Relaxed crystal structures

Cd2ZnTe3 (Cc), relaxed in r2SCAN:
{"group": "Cc", "cell": {"a": 7.838, "b": 13.619, "c": 7.82, "beta": 109.19}, "sites": [["Cd", "4a", 0, 0.0844, 0], ["Cd", "4a", 0.0019, 0.2541, 0.4998], ["Zn", "4a", 0.0004, 0.4202, 0.9987], ["Te", "4a", 0.1163, 0.4252, 0.3605], ["Te", "4a", 0.1206, 0.26, 0.8823], ["Te", "4a", 0.1421, 0.0843, 0.3831]]}
